Relaxed surfaces of ZrGeO4 (I41/a)

Miller indices refer to the conventional cell with roughly a = 4.9 Å, c = 10.6 Å. A slab's termination, or an adsorbate's site, needn't be the most stable one. Unless it was free, the lattice is the bulk crystal's, which may come from another functional.

A (001) slab (4 Ge, 16 O and 4 Zr atoms), relaxed in r2SCAN:
24
Lattice="4.8778 0 0 0 4.8778 0 0 0 24.6843" pbc="T T F"
O 3.676 0.174 7.487
O 1.202 2.265 7.487
Ge 2.439 1.219 8.214
Zr 0 3.658 8.438
O 3.329 2.463 9.152
O 1.549 4.854 9.152
O 0.845 2.547 10.196
O 4.032 4.769 10.196
Ge 0 1.219 11.008
Zr 2.439 3.658 11.014
O 1.31 0.378 11.857
O 3.568 2.061 11.857
O 1.31 2.817 12.828
O 3.568 4.5 12.828
Zr 2.439 1.219 13.67
Ge 0 3.658 13.677
O 0.845 0.108 14.488
O 4.032 2.33 14.488
O 3.329 0.024 15.532
O 1.549 2.415 15.532
Zr 0 1.219 16.246
Ge 2.439 3.658 16.47
O 3.676 2.613 17.198
O 1.202 4.704 17.198

A (114) slab (10 Ge, 40 O and 10 Zr atoms), relaxed in r2SCAN:
60
Lattice="6.8983 0 0 3.4492 8.6994 0 0 0 25.5783" pbc="T T F"
O 4.577 1.807 7.246
O 1.41 1.693 7.355
O 6.793 4.108 7.661
Ge 2.999 2.155 7.94
O 2.961 4.017 8.026
Zr 6.425 2.218 8.09
Ge 4.181 4.775 9.196
Zr 7.676 4.981 9.189
O 4.05 7.796 9.238
O 5.643 5.812 9.346
O 7.882 7.202 9.435
O 3.025 1.248 9.532
O 4.929 3.235 9.544
O 7.625 2.944 9.711
O 5.792 0.986 9.917
O 2.77 5.375 10.075
Ge 9.414 7.936 10.091
Zr 5.882 7.972 10.11
Zr 4.362 2.146 11.199
Ge 0.891 2.234 11.307
O 7.469 5.021 11.377
O 1.264 0.522 11.477
O 4.006 0.102 11.659
O 2.411 3.031 11.728
O 4.497 4.444 11.79
O 9.732 7.315 11.759
O 5.654 6.953 11.967
O 6.252 2.527 12.121
Zr 2.587 5.24 12.278
Ge 5.975 5.241 12.317
Zr 4.311 8.171 13.301
Ge 7.822 8.17 13.262
O 4.095 2.185 13.457
O 8.142 6.458 13.611
O 5.85 0.268 13.788
O 4.065 6.097 13.819
O 1.038 1.681 13.85
O 6.341 4.609 13.919
O 2.186 4.19 14.102
O 6.328 8.39 14.201
Ge 2.558 2.477 14.271
Zr 5.986 2.566 14.379
Zr 7.915 5.439 15.469
Ge 4.382 5.476 15.488
O 4.128 8.036 15.503
O 4.556 3.726 15.662
O 2.722 1.768 15.867
O 5.418 1.477 16.035
O 7.323 3.464 16.046
O 5.914 6.21 16.143
O 8.154 7.599 16.232
O 2.848 5.616 16.34
Zr 6.12 8.43 16.39
Ge 9.615 8.636 16.382
Zr 3.923 2.493 17.488
O 0.489 0.694 17.552
Ge 7.348 2.557 17.638
O 3.554 0.604 17.917
O 2.039 3.019 18.223
O 5.77 2.904 18.333

A (001) slab (6 Ge, 24 O and 6 Zr atoms), relaxed in r2SCAN with the first 16 atoms held:
36
Lattice="4.8778 0 0 0 4.8778 0 0 0 29.9845" pbc="T T F"
O 1.301 0.377 11.884
O 3.577 2.062 11.884
O 1.301 2.816 12.8
O 3.577 4.501 12.8
Zr 2.439 1.219 13.667
Ge 0 3.658 13.667
O 0.842 0.082 14.534
O 4.035 2.357 14.534
O 3.281 0.082 15.45
O 1.596 2.357 15.45
Zr 0 1.219 16.317
Ge 2.439 3.658 16.317
O 3.74 2.816 17.184
O 1.138 4.501 17.184
O 3.74 0.377 18.1
O 1.138 2.062 18.1
O 3.676 0.175 7.498
O 1.202 2.264 7.498
Ge 2.439 1.219 8.228
Zr 0 3.658 8.448
O 3.326 2.466 9.167
O 1.552 4.851 9.167
O 0.844 2.541 10.199
O 4.034 4.775 10.199
Ge 0 1.219 11.022
Zr 2.439 3.658 11.019
Ge 2.439 1.219 18.962
Zr 0 3.658 18.966
O 3.283 2.541 19.785
O 1.595 4.775 19.785
O 0.887 2.466 20.817
O 3.991 4.851 20.817
Zr 2.439 3.658 21.536
Ge 0 1.219 21.757
O 1.237 0.175 22.487
O 3.641 2.264 22.487
